Relaxed point defects in La2Co (C2/m)

Each is one defect in a periodic cell, named by the atoms that it adds and removes. Nearby atoms may have rearranged, and its site needn't be the most stable one. Unless it was free, the lattice is the bulk crystal's, which may come from another functional.

One interstitial H atom (Co12HLa24), relaxed in r2SCAN+rVV10 with the lattice free:
37
Lattice="13.039 0 0.1274 -13.8417 5.7458 -6.7838 27.6833 0 13.5676" pbc="T T T"
La -5.311 5.743 -5.725
Co 2.713 5.743 -4.629
La -8.572 3.832 -4.402
La -1.991 5.743 -4.275
La 1.218 3.84 -2.405
La 7.765 5.743 -2.269
Co 2.9 1.905 -2.058
Co -3.566 3.845 -2.08
Co 2.935 5.743 -2.061
La 4.535 3.821 -0.938
La 11.108 1.902 -0.794
La 11.071 5.743 -0.808
La 1.939 1.902 0.908
La 1.976 5.743 0.922
La 8.512 3.821 1.051
Co 10.147 1.905 2.172
Co 16.613 3.845 2.193
Co 10.112 5.743 2.175
La 5.269 1.908 2.382
La 5.282 5.743 2.382
La 11.83 3.84 2.518
La 15.059 1.9 4.379
La 15.038 5.743 4.389
La 21.62 3.832 4.515
Co 10.276 1.895 4.704
Co 16.742 3.835 4.725
Co 10.334 5.743 4.743
La 18.377 1.919 5.846
La 18.358 5.743 5.838
La 24.95 3.838 5.99
H 13.846 5.743 6.777
La 15.781 3.838 7.691
La 22.354 1.919 7.835
Co 30.455 1.895 8.977
Co 23.989 3.835 8.955
La 25.671 1.9 9.302
La 35.461 1.908 11.299

One interstitial F atom (Co22FLa44), relaxed in r2SCAN+rVV10 with the lattice free:
67
Lattice="-5.7357 -0.0106 6.6106 -13.0445 0.0181 -0.0964 -19.5357 -21.0554 -0.0897" pbc="T T T"
La -30.635 -19.125 0.741
La -24.064 -21.046 0.8
La -24.05 -17.226 0.774
La -17.599 -15.32 0.828
La -24.079 -13.405 0.777
La -17.573 -11.476 0.831
La -17.582 -7.648 0.813
La -11.058 -9.579 0.862
La -11.062 -5.747 0.857
La -4.543 -3.835 0.896
La -11.063 -1.917 0.856
Co -22.444 -19.136 1.922
Co -29.063 -17.234 1.861
Co -22.456 -15.35 1.912
Co -22.496 -11.498 1.901
Co -15.975 -9.585 1.949
Co -15.984 -5.75 1.938
Co -15.984 -1.914 1.926
Co -15.949 -13.411 1.967
Co -9.459 -7.68 1.991
Co -9.459 -3.844 1.984
Co -9.447 -0.018 1.983
La -27.294 -19.146 2.218
La -27.302 -15.326 2.206
La -20.787 -9.568 2.241
La -20.75 -17.24 2.26
La -20.783 -13.386 2.254
La -14.264 -11.514 2.281
La -14.272 -7.671 2.279
La -7.752 -5.757 2.322
La -14.271 -3.841 2.274
La -7.754 -1.918 2.306
La -14.275 -0.022 2.269
La -30.549 -19.139 4.08
La -24.056 -17.243 4.123
La -30.556 -15.32 4.068
La -24.04 -13.388 4.107
La -24.044 -9.569 4.102
La -17.528 -3.842 4.135
La -17.516 -11.51 4.167
La -17.518 -7.671 4.15
La -10.998 -5.756 4.194
La -11.006 -1.914 4.192
La -4.487 -0.042 4.218
Co -28.787 -17.231 4.425
Co -28.867 -13.392 4.393
Co -22.331 -11.496 4.449
Co -22.33 -7.66 4.438
Co -22.35 -19.134 4.47
Co -22.362 -15.347 4.46
Co -15.811 -9.583 4.488
Co -15.811 -5.748 4.482
Co -9.295 -3.843 4.523
Co -15.818 -1.911 4.474
Co -9.321 -0.017 4.505
La -33.8 -17.239 5.512
La -27.215 -15.341 5.545
La -27.251 -11.493 5.52
La -27.207 -19.164 5.555
La -20.742 -13.437 5.582
La -20.727 -9.593 5.576
La -14.208 -7.681 5.616
La -20.733 -5.761 5.563
La -14.212 -3.849 5.61
La -7.696 -1.951 5.641
La -14.235 -0.004 5.599
F -25.271 -17.247 6.497

One interstitial O atom (Co22La44O), relaxed in r2SCAN+rVV10 with the lattice free:
67
Lattice="-5.7087 -0.0114 6.6256 -12.9529 0.0172 -0.071 -19.4 -21.0633 -0.0504" pbc="T T T"
La -30.557 -19.053 0.717
La -23.883 -21.031 0.822
La -23.869 -17.233 0.843
La -17.608 -15.411 0.785
La -23.895 -13.432 0.803
La -17.465 -7.652 0.844
La -17.462 -11.497 0.866
La -10.991 -9.593 0.877
La -10.992 -5.747 0.874
La -4.524 -3.824 0.893
La -11.002 -1.904 0.87
Co -28.934 -17.24 1.892
Co -22.345 -11.5 1.95
Co -22.272 -19.15 1.978
Co -22.282 -15.349 1.973
Co -15.854 -13.408 1.998
Co -15.868 -9.586 1.986
Co -9.4 -7.685 2.011
Co -15.882 -5.752 1.969
Co -9.401 -3.851 2.002
Co -15.88 -1.92 1.954
Co -9.406 -0.027 1.993
La -27.147 -19.146 2.271
La -20.539 -17.247 2.271
La -27.15 -15.336 2.264
La -20.628 -13.378 2.323
La -14.165 -11.539 2.319
La -20.64 -9.567 2.294
La -14.172 -7.682 2.314
La -7.697 -5.752 2.343
La -14.172 -3.848 2.309
La -7.706 -1.898 2.324
La -14.168 -0.036 2.319
La -30.309 -19.145 4.141
La -30.312 -15.334 4.134
La -23.892 -13.381 4.137
La -23.888 -9.569 4.146
La -23.968 -17.251 4.205
La -17.401 -11.536 4.202
La -17.409 -7.683 4.183
La -10.935 -5.752 4.212
La -17.42 -3.85 4.162
La -10.942 -1.895 4.208
La -4.478 -0.056 4.203
Co -22.225 -19.149 4.503
Co -28.525 -17.24 4.513
Co -22.234 -15.347 4.498
Co -28.653 -13.39 4.462
Co -22.179 -11.497 4.501
Co -15.705 -9.583 4.524
Co -22.178 -7.665 4.487
Co -15.706 -5.749 4.515
Co -9.238 -3.848 4.54
Co -15.715 -1.917 4.505
Co -9.253 -0.026 4.528
La -33.564 -21.048 5.601
La -33.591 -17.247 5.562
La -27.057 -11.512 5.585
La -20.583 -9.611 5.633
La -20.594 -5.765 5.611
La -14.115 -3.842 5.649
La -26.899 -19.086 5.691
La -26.903 -15.427 5.688
La -20.624 -13.467 5.653
La -14.115 -7.687 5.652
La -7.644 -1.937 5.66
O -25.108 -17.254 6.551

One interstitial Ag atom (AgCo22La44), relaxed in r2SCAN+rVV10 with the lattice free:
67
Lattice="-5.7624 0.632 6.5989 -13.1773 -0.0997 -0.1513 19.543 -21.3334 -1.811" pbc="T T T"
Ag 12.87 -20.016 -1.409
La 8.164 -19.641 -0.824
La 15.234 -17.869 -0.398
La 8.237 -15.613 -0.353
La 1.997 -13.918 -0.22
Co 9.777 -21.201 -0.008
La 8.429 -11.754 -0.023
La 1.993 -9.963 0.042
La -4.586 -8.038 0.068
Co 3.756 -19.567 0.276
La 1.988 -6.032 0.31
La -4.4 -4.243 0.357
La -11.284 -2.242 0.519
Co 9.609 -17.246 0.697
Co 3.604 -15.432 0.711
La -4.149 -0.417 0.798
La 11.504 -18.97 0.964
La 5.262 -17.48 1.017
Co 9.902 -13.374 1.021
Co 3.571 -11.457 1.019
Co -3.063 -9.668 1.076
La 11.61 -15.283 1.166
La 5.271 -13.478 1.307
La -1.385 -11.636 1.315
Co 3.581 -7.526 1.301
Co -2.928 -5.878 1.306
Co -9.608 -3.728 1.43
La 5.301 -9.5 1.498
La -1.27 -7.87 1.555
La -7.85 -5.604 1.554
Co -2.684 -2.097 1.695
La -1.129 -4.089 1.916
La -7.845 -1.552 1.862
La 14.806 -20.699 2.194
La -14.233 -0.252 2.234
La 8.608 -19.211 2.556
La 1.788 -16.732 2.658
Co 3.214 -18.813 2.784
La 8.539 -15.31 3.131
La 1.995 -12.969 3.085
La -4.597 -11.372 3.2
Co 10.393 -17.024 3.282
Co 3.649 -14.984 3.372
Co -2.889 -13.289 3.385
La 2.069 -9.151 3.375
La -4.538 -7.416 3.412
La 4.778 -20.514 3.529
La -11.001 -5.442 3.511
Co 3.753 -11.162 3.622
La -4.563 -3.442 3.647
Co -2.822 -9.404 3.652
Co -9.31 -7.437 3.694
Co -9.121 -3.597 3.95
La -10.879 -1.633 3.892
Co -2.843 -5.441 3.959
La 12.068 -18.565 4.172
Co -3.067 -1.437 4.252
La 4.998 -16.735 4.353
La -1.263 -14.781 4.381
Co -8.92 0.31 4.45
La 5.246 -12.792 4.645
La -1.255 -10.909 4.651
La -7.794 -9.066 4.702
La -1.257 -6.95 4.891
La -7.645 -5.222 4.945
La -14.547 -3.066 5.001
La -7.469 -1.352 5.358

One interstitial N atom (Co22La44N), relaxed in r2SCAN+rVV10 with the lattice free:
67
Lattice="-5.7135 -0.0112 6.6326 -12.9548 0.0153 -0.0617 -19.406 -21.0672 -0.0397" pbc="T T T"
La -30.608 -19.028 0.706
La -23.89 -21.031 0.831
La -17.654 -15.449 0.768
La -23.899 -13.439 0.816
La -23.875 -17.236 0.879
La -17.467 -11.503 0.879
La -10.994 -9.596 0.885
La -17.47 -7.655 0.857
La -10.996 -5.749 0.882
La -4.526 -3.822 0.895
La -11.007 -1.905 0.876
Co -28.925 -17.244 1.92
Co -22.291 -19.177 2.003
Co -22.299 -15.329 2
Co -15.854 -13.398 2.012
Co -22.351 -11.493 1.969
Co -15.876 -9.584 1.999
Co -9.404 -7.685 2.019
Co -15.887 -5.756 1.982
Co -9.409 -3.857 2.009
Co -15.888 -1.932 1.967
Co -9.406 -0.04 2
La -27.171 -19.148 2.278
La -20.524 -17.25 2.278
La -27.171 -15.34 2.274
La -20.634 -13.375 2.344
La -14.168 -11.544 2.33
La -20.644 -9.569 2.309
La -14.178 -7.686 2.323
La -7.702 -5.751 2.347
La -14.176 -3.852 2.319
La -7.709 -1.894 2.329
La -14.173 -0.045 2.334
La -23.898 -13.378 4.149
La -30.306 -19.149 4.169
La -23.999 -17.254 4.227
La -30.306 -15.341 4.165
La -17.407 -11.543 4.216
La -23.895 -9.57 4.164
La -17.414 -7.687 4.198
La -10.938 -5.751 4.222
La -17.427 -3.854 4.174
La -10.948 -1.893 4.215
La -4.482 -0.062 4.201
Co -22.224 -19.175 4.506
Co -28.552 -17.246 4.524
Co -22.231 -15.328 4.502
Co -28.665 -13.382 4.483
Co -22.183 -11.491 4.516
Co -15.707 -9.581 4.536
Co -22.184 -7.667 4.502
Co -15.712 -5.753 4.525
Co -9.24 -3.853 4.546
Co -15.72 -1.929 4.514
Co -9.262 -0.039 4.533
La -33.578 -21.05 5.628
La -33.602 -17.253 5.565
La -27.064 -11.518 5.608
La -20.601 -5.767 5.626
La -26.868 -19.056 5.737
La -26.869 -15.461 5.738
La -20.632 -13.474 5.675
La -20.59 -9.615 5.65
La -14.121 -7.689 5.663
La -14.123 -3.842 5.66
La -7.649 -1.934 5.666
N -25.118 -17.258 6.569

One interstitial B atom (BCo22La44), relaxed in r2SCAN+rVV10 with the lattice free:
67
Lattice="-5.7566 -0.5575 6.4479 -13.3933 0.2706 -0.3444 -19.5909 -20.9879 1.4586" pbc="T T T"
B -3.118 -0.344 0.272
La -11.18 -1.608 0.888
La -17.736 -7.132 1.242
La -11.129 -5.48 1.247
La -4.332 -3.294 1.19
Co -16.187 -1.301 1.464
La -24.491 -12.989 1.564
La -17.686 -11.031 1.571
La -11.112 -9.383 1.581
La -30.989 -18.554 1.882
La -24.457 -16.835 1.895
La -17.664 -14.928 1.853
Co -16.167 -5.499 2.116
Co -9.537 -3.941 2.172
La -25.045 -20.313 2.396
La -14.497 -3.603 2.37
La -7.944 -1.936 2.417
Co -22.88 -11.491 2.513
Co -16.083 -9.449 2.45
Co -9.517 -7.875 2.533
La -21.119 -9.513 2.627
La -7.744 -5.906 2.632
La -14.398 -7.515 2.692
Co -29.512 -16.945 2.798
Co -16.09 -13.348 2.767
Co -22.851 -15.408 2.871
La -27.753 -15.002 3.028
La -21.082 -13.383 2.964
La -14.379 -11.407 3.015
Co -29.356 -20.929 3.235
Co -22.822 -19.897 3.167
La -33.913 -20.661 3.317
La -21.04 -17.27 3.256
La -27.8 -18.828 3.439
La -4.407 -0.473 4.094
La -17.689 -4.17 4.164
Co -16.027 -2.12 4.277
La -11.026 -2.345 4.355
La -17.657 -7.997 4.54
La -24.312 -9.724 4.593
La -10.926 -6.134 4.622
Co -22.569 -7.803 4.714
Co -9.149 -4.292 4.702
La -31.045 -15.502 4.831
Co -15.93 -6.031 4.772
Co -9.367 -0.57 4.773
La -24.261 -13.606 4.903
La -17.653 -11.886 4.866
Co -22.525 -11.655 5.023
Co -29.328 -13.561 5.07
Co -15.947 -9.938 5.092
La -24.104 -17.574 5.203
La -30.831 -19.455 5.277
La -14.545 -0.534 5.265
Co -22.414 -15.566 5.356
Co -29.279 -17.495 5.49
La -7.379 -2.834 5.496
Co -22.279 -19.473 5.716
La -20.964 -6.238 5.686
La -14.359 -4.468 5.669
La -27.725 -12.016 5.957
La -20.925 -10.087 5.972
La -14.345 -8.393 5.988
La -34.168 -17.6 6.341
La -27.682 -15.879 6.326
La -20.879 -13.973 6.314
La -27.479 -19.742 6.726

One interstitial He atom (Co22HeLa44), relaxed in r2SCAN+rVV10 with the lattice free:
67
Lattice="-5.734 -0.2158 6.4815 -13.2783 0.2073 -0.2803 -19.558 -20.8035 0.4867" pbc="T T T"
La -11.165 -1.655 0.867
La -17.681 -7.328 0.962
La -11.072 -5.516 1.029
La -24.227 -12.988 1.057
La -17.627 -11.161 1.124
La -4.444 -3.704 1.094
La -30.807 -18.613 1.169
La -24.157 -16.838 1.243
La -11.005 -9.354 1.183
He -26.411 -20.735 1.282
La -17.578 -14.983 1.285
La -23.971 -20.706 1.406
Co -16.11 -1.835 1.827
Co -9.673 -0.019 1.893
Co -16.09 -5.675 1.982
Co -22.648 -11.329 2.08
Co -16.041 -9.504 2.14
Co -9.499 -3.87 2.059
Co -29.248 -16.94 2.195
Co -22.591 -15.171 2.248
Co -9.421 -7.699 2.204
La -14.366 -3.731 2.195
Co -15.982 -13.331 2.302
La -20.924 -9.373 2.28
La -14.316 -7.564 2.342
La -7.819 -1.935 2.273
Co -22.446 -19.001 2.432
La -27.489 -15.011 2.396
La -20.878 -13.203 2.443
La -7.698 -5.756 2.41
La -33.954 -20.667 2.525
La -14.259 -11.394 2.498
La -27.493 -18.821 2.605
La -20.789 -17.025 2.621
La -17.649 -3.792 4.124
La -24.196 -9.431 4.218
La -11.04 -1.975 4.173
La -4.453 -0.146 4.21
La -30.762 -15.054 4.327
La -17.581 -7.614 4.284
La -10.976 -5.799 4.34
Co -15.942 -1.816 4.31
La -24.15 -13.273 4.377
La -17.528 -11.439 4.442
Co -22.475 -7.485 4.423
La -30.705 -18.892 4.508
La -24.071 -17.11 4.545
Co -29.024 -13.119 4.522
Co -15.861 -5.656 4.486
Co -22.426 -11.319 4.582
Co -15.802 -9.493 4.642
Co -9.244 -3.862 4.555
Co -28.997 -16.958 4.709
Co -22.367 -15.155 4.747
Co -28.896 -20.823 4.879
Co -22.285 -19.001 4.925
La -14.414 -0.157 5.323
La -20.888 -5.832 5.44
La -27.441 -11.473 5.536
La -14.293 -3.992 5.518
La -20.84 -9.663 5.595
La -7.646 -2.221 5.562
La -33.998 -17.119 5.665
La -27.389 -15.328 5.701
La -14.218 -7.835 5.661
La -20.783 -13.495 5.758
La -27.307 -19.163 5.871

One interstitial C atom (CCo22La44), relaxed in r2SCAN+rVV10 with the lattice free:
67
Lattice="-5.7427 0.0001 6.6381 -13.0081 0.0001 -0.0538 19.512 -21.0832 0.0807" pbc="T T T"
La -11.221 -1.798 0.781
La 8.291 -19.289 0.862
La 1.957 -13.428 0.932
La 1.959 -9.583 0.94
La -4.547 -7.659 0.905
La 1.959 -5.741 0.942
La -4.518 -3.805 0.894
La 14.994 -17.282 0.974
La 8.463 -15.346 0.969
La 8.463 -11.503 0.966
La -4.512 -0.002 0.954
Co -2.953 -9.586 2.042
Co -2.953 -5.773 2.042
Co -9.432 -3.874 2.023
Co -9.5 -0.002 2.009
Co 3.562 -19.131 2.097
Co 10.08 -17.213 2.104
Co 3.551 -15.314 2.069
Co 10.052 -13.408 2.098
Co 3.551 -11.501 2.069
Co 3.548 -7.679 2.071
Co -2.942 -1.955 2.07
La -7.746 -5.725 2.34
La -7.798 -1.914 2.327
La -14.151 -0.002 2.295
La 11.714 -19.173 2.407
La 5.264 -17.215 2.423
La 11.766 -15.362 2.421
La 5.266 -13.407 2.408
La -1.248 -11.51 2.37
La 5.256 -9.576 2.397
La -1.238 -7.68 2.381
La -1.24 -3.871 2.396
La -4.499 -7.68 4.245
La -10.998 -5.725 4.231
La -4.496 -3.871 4.229
La -10.947 -1.914 4.245
La 8.565 -19.173 4.325
La 2.008 -17.215 4.256
La 8.514 -15.362 4.312
La 2.005 -13.407 4.271
La -4.488 -11.51 4.255
La 2.016 -9.576 4.282
La -4.594 -0.002 4.277
Co -9.313 -3.874 4.548
Co 3.709 -19.131 4.582
Co 10.2 -17.213 4.629
Co 3.72 -15.314 4.61
Co -2.781 -13.408 4.581
Co 3.721 -11.501 4.61
Co -2.783 -9.586 4.583
Co -9.285 -7.679 4.554
Co -2.784 -5.773 4.583
Co -2.795 -1.955 4.555
Co -9.244 -0.002 4.563
La -14.233 -0.002 5.617
La -1.192 -15.346 5.71
La 5.315 -13.428 5.747
La -1.191 -11.503 5.713
La -7.695 -9.583 5.686
La -1.189 -7.659 5.72
La -7.696 -5.74 5.683
La -14.227 -3.805 5.678
La 5.285 -17.281 5.759
La -7.524 -1.798 5.791
La 11.988 -19.289 5.871
C -5.74 -0.002 6.632
